Relaxed structures: I4/mmm Na4OI2(001) on Fd-3m Si(111)

3 cells of Na4OI2(001) on 5 of Si(111), with [1-10] along [1-21]; the film is strained by +2.2% and −1.6% in the plane and +0.1% along its normal. The learned potential PET-MAD placed the film on the substrate, for up to three pairs of terminations. DFT then relaxed up to 6 Å on each side of the interface, with the rest of the substrate held and the rest of the film rigid, and the same atoms of each slab alone.

The interface (5 H, 18 I, 36 Na, 9 O and 80 Si atoms), relaxed in r2SCAN+rVV10:
148
Lattice="0 6.6516 0 -9.6007 -3.3258 0 0 0 61.44" pbc="T T F"
H -9.589 -3.32 6.826
H -7.669 0.006 6.826
H -3.829 0.006 6.826
H -5.749 3.332 6.826
H -1.909 3.332 6.826
Si -9.592 -3.322 8.32
Si -7.672 0.004 8.32
Si -3.832 0.004 8.32
Si -5.752 3.33 8.32
Si -1.911 3.33 8.32
Si -7.673 -2.215 9.076
Si -9.593 1.111 9.076
Si -5.753 1.111 9.076
Si -1.913 1.111 9.076
Si -3.833 4.437 9.076
Si -7.671 -2.214 11.425
Si -9.591 1.112 11.425
Si -5.751 1.112 11.425
Si -1.911 1.112 11.425
Si -3.831 4.438 11.425
Si -9.591 -1.106 12.204
Si -5.751 -1.106 12.204
Si -7.671 2.22 12.204
Si -3.831 2.22 12.204
Si -1.911 5.546 12.204
Si -5.76 -1.109 14.551
Si -7.681 2.217 14.551
Si -3.84 2.217 14.551
Si 0 2.217 14.551
Si -1.92 5.543 14.551
Si -7.681 0 15.335
Si -3.84 0 15.335
Si 0 0 15.335
Si -5.76 3.326 15.335
Si -1.92 3.326 15.335
Si -7.681 0 17.687
Si -3.84 0 17.687
Si 0 0 17.687
Si -5.76 3.326 17.687
Si -1.92 3.326 17.687
Si -7.681 -2.217 18.471
Si -5.76 1.109 18.471
Si -1.92 1.109 18.471
Si -3.84 4.434 18.471
Si 0 4.434 18.471
Si -7.681 -2.217 20.822
Si -5.76 1.109 20.822
Si -1.92 1.109 20.822
Si -3.84 4.434 20.822
Si 0 4.434 20.822
Si -5.76 -1.109 21.606
Si -7.681 2.217 21.606
Si -3.84 2.217 21.606
Si 0 2.217 21.606
Si -1.92 5.543 21.606
Si -5.76 -1.109 23.958
Si -7.681 2.217 23.958
Si -3.84 2.217 23.958
Si 0 2.217 23.958
Si -1.92 5.543 23.958
Si -7.681 0 24.742
Si -3.84 0 24.742
Si 0 0 24.742
Si -5.76 3.326 24.742
Si -1.92 3.326 24.742
Si -9.589 -3.317 27.106
Si -7.685 -0.005 27.108
Si -3.866 -0.002 27.094
Si -5.783 3.328 27.105
Si -1.92 3.325 27.094
Si -1.938 1.1 27.847
Si -7.688 -2.205 27.94
Si -5.765 1.119 27.898
Si -3.843 4.423 27.862
Si -0.008 4.438 27.873
Si -9.503 1.103 30.234
Si -1.901 1.125 30.236
Si -3.958 4.475 30.241
Si -7.64 -2.258 30.309
Si -5.903 1.032 30.269
Si -3.937 2.184 30.663
Si -1.909 5.492 30.784
Si -9.578 -1.113 30.954
Si -5.786 -1.111 31.219
Si -7.694 2.223 31.207
I -1.709 5.588 33.534
I -4.654 2.286 33.865
Na -4.915 -1.041 34.097
Na -7.961 2.273 34.132
Na -1.522 2.272 34.086
I -8.048 -1.048 34.244
Na -9.585 -2.684 36.425
O -4.776 -1.046 36.383
Na -9.588 0.589 36.423
Na -6.41 0.609 36.391
Na -3.231 0.641 36.36
O -8.021 2.278 36.404
O -1.623 2.277 36.379
Na -6.409 3.948 36.388
Na -3.229 3.918 36.355
Na -4.808 -1.047 38.65
Na -8.008 2.279 38.65
Na -1.608 2.279 38.65
I -8.008 -1.047 38.796
I -4.807 2.279 38.796
I -1.607 5.604 38.796
I -4.807 -1.046 41.872
I -8.008 2.279 41.872
I -1.607 2.279 41.872
Na -8.008 -1.047 42.018
Na -4.808 2.279 42.018
Na -1.608 5.605 42.018
O -8.008 -1.046 44.276
Na -6.407 0.616 44.276
Na -3.209 0.616 44.275
Na -0.007 0.616 44.276
O -4.808 2.279 44.276
Na -6.41 3.941 44.275
Na -3.207 3.941 44.276
Na -0.009 3.941 44.275
O -1.608 5.605 44.276
Na -8.008 -1.047 46.533
Na -4.808 2.279 46.533
Na -1.608 5.604 46.533
I -4.807 -1.047 46.679
I -8.008 2.278 46.679
I -1.607 2.279 46.679
I -8.008 -1.046 49.755
I -4.807 2.279 49.755
I -1.607 5.605 49.755
Na -4.808 -1.047 49.901
Na -8.008 2.279 49.901
Na -1.608 2.279 49.901
O -4.803 -1.045 52.147
O -8.003 2.281 52.147
O -1.603 2.281 52.147
Na -9.6 -2.705 52.154
Na -6.399 0.62 52.154
Na -3.208 0.618 52.15
Na -6.408 3.944 52.15
Na -3.199 3.946 52.154
Na -0.007 3.944 52.15
Na -4.806 -1.052 54.383
Na -8.006 2.274 54.383
Na -1.606 2.274 54.383
I -8.009 -1.049 54.572
I -4.808 2.277 54.572
I -1.608 5.603 54.572

The strained slab of I4/mmm Na4OI2(001) alone (18 I, 36 Na and 9 O atoms), relaxed in r2SCAN+rVV10:
63
Lattice="0 6.6516 0 -9.6007 -3.3258 0 0 0 33.6" pbc="T T F"
I -8.019 -1.046 6.504
I -4.819 2.279 6.504
I -1.619 5.605 6.504
Na -4.819 -1.048 6.696
Na -8.02 2.278 6.696
Na -1.619 2.278 6.696
O -4.819 -1.044 8.93
Na -6.422 0.616 8.927
Na -3.218 0.618 8.927
Na -0.021 0.616 8.927
O -8.019 2.281 8.93
O -1.618 2.282 8.93
Na -6.418 3.944 8.927
Na -3.222 3.942 8.927
Na -0.018 3.944 8.927
Na -4.821 -1.046 11.175
Na -8.021 2.28 11.175
Na -1.62 2.28 11.175
I -8.02 -1.046 11.32
I -4.819 2.28 11.32
I -1.619 5.606 11.32
I -4.82 -1.045 14.396
I -8.02 2.281 14.396
I -1.619 2.281 14.396
Na -8.021 -1.045 14.542
Na -4.821 2.281 14.542
Na -1.62 5.606 14.542
O -8.021 -1.045 16.8
Na -6.42 0.617 16.8
Na -3.222 0.617 16.799
Na -0.019 0.617 16.8
O -4.821 2.281 16.8
Na -6.422 3.943 16.799
Na -3.219 3.943 16.8
Na -0.021 3.943 16.799
O -1.62 5.607 16.8
Na -8.021 -1.046 19.057
Na -4.821 2.28 19.057
Na -1.62 5.606 19.057
I -4.819 -1.046 19.203
I -8.02 2.28 19.203
I -1.619 2.28 19.203
I -8.02 -1.045 22.279
I -4.82 2.281 22.279
I -1.619 5.607 22.279
Na -4.821 -1.045 22.425
Na -8.021 2.281 22.425
Na -1.62 2.281 22.425
O -4.815 -1.043 24.671
Na -6.412 0.622 24.678
Na -3.22 0.62 24.674
Na -0.011 0.622 24.678
O -8.015 2.283 24.671
O -1.615 2.283 24.671
Na -6.42 3.946 24.674
Na -3.211 3.948 24.678
Na -0.02 3.946 24.674
Na -4.819 -1.05 26.907
Na -8.019 2.276 26.907
Na -1.618 2.276 26.907
I -8.021 -1.047 27.096
I -4.821 2.278 27.096
I -1.621 5.604 27.096
